Relaxed point defects in Pb2Ir2O7 (Fd-3m)

Each is one defect in a periodic cell, named by the atoms that it adds and removes. Nearby atoms may have rearranged, and its site needn't be the most stable one. Unless it was free, the lattice is the bulk crystal's, which may come from another functional.

One O vacancy (Ir16O55Pb16), relaxed in r2SCAN:
87
Lattice="0 10.2736 0 -10.2736 0 0 0 0 10.2736" pbc="T T T"
Pb -5.145 0.018 0.018
Pb -2.586 2.576 0.018
Pb -10.256 5.129 0.018
Pb -7.697 7.688 0.018
O -6.421 3.853 0.779
O -1.284 8.989 0.804
O -6.91 1.275 1.275
O -0.818 1.278 1.278
O -8.999 3.363 1.275
O -3.843 4.342 1.275
O -5.932 6.43 1.275
O -1.75 6.427 1.278
O -3.847 8.523 1.278
O -8.995 9.456 1.278
O -3.959 1.391 1.391
O -8.883 6.314 1.391
O -1.284 3.853 1.758
O -6.421 8.989 1.758
Pb -2.586 0.018 2.576
Pb -5.202 2.634 2.634
Ir -0.01 2.562 2.562
Pb -7.64 5.071 2.634
Ir -2.558 5.144 2.562
Pb -10.256 7.688 2.576
Ir -5.13 7.715 2.562
Ir -7.712 10.264 2.562
O -8.999 1.275 3.363
O -3.843 6.43 3.363
O -6.421 0.779 3.853
O -1.284 1.758 3.853
O -9.495 3.853 3.853
O -3.347 3.853 3.853
O -1.284 5.947 3.853
O -6.421 6.927 3.853
O -8.515 8.989 3.853
O -4.327 8.989 3.853
O -1.284 8.989 3.853
O -3.843 1.275 4.342
O -8.999 6.43 4.342
Pb -10.256 0.018 5.129
Pb -7.64 2.634 5.071
Ir -2.558 2.562 5.144
Pb -5.202 5.071 5.071
Ir -0.01 5.144 5.144
Ir -7.712 7.715 5.144
Pb -2.586 7.688 5.129
Ir -5.13 10.264 5.144
O -1.284 3.853 5.947
O -6.421 8.989 5.947
O -8.883 1.391 6.314
O -3.959 6.314 6.314
O -5.932 1.275 6.43
O -1.75 1.278 6.427
O -3.843 3.363 6.43
O -8.999 4.342 6.43
O -6.91 6.43 6.43
O -0.818 6.427 6.427
O -8.995 8.523 6.427
O -3.847 9.456 6.427
O -6.421 3.853 6.927
O -1.284 8.989 6.901
Pb -7.697 0.018 7.688
Pb -10.256 2.576 7.688
Ir -5.13 2.562 7.715
Ir -7.712 5.144 7.715
Pb -2.586 5.129 7.688
Pb -5.145 7.688 7.688
Ir -0.007 7.712 7.712
Ir -2.562 10.267 7.712
O -3.847 1.278 8.523
O -8.995 6.427 8.523
O -1.284 0.804 8.989
O -6.421 1.758 8.989
O -8.515 3.853 8.989
O -4.327 3.853 8.989
O -1.284 3.853 8.989
O -6.421 5.947 8.989
O -1.284 6.901 8.989
O -9.47 8.989 8.989
O -6.421 8.989 8.989
O -3.372 8.989 8.989
O -8.995 1.278 9.456
O -3.847 6.427 9.456
Ir -7.712 2.562 10.264
Ir -5.13 5.144 10.264
Ir -2.562 7.712 10.267
Ir -0.007 10.267 10.267
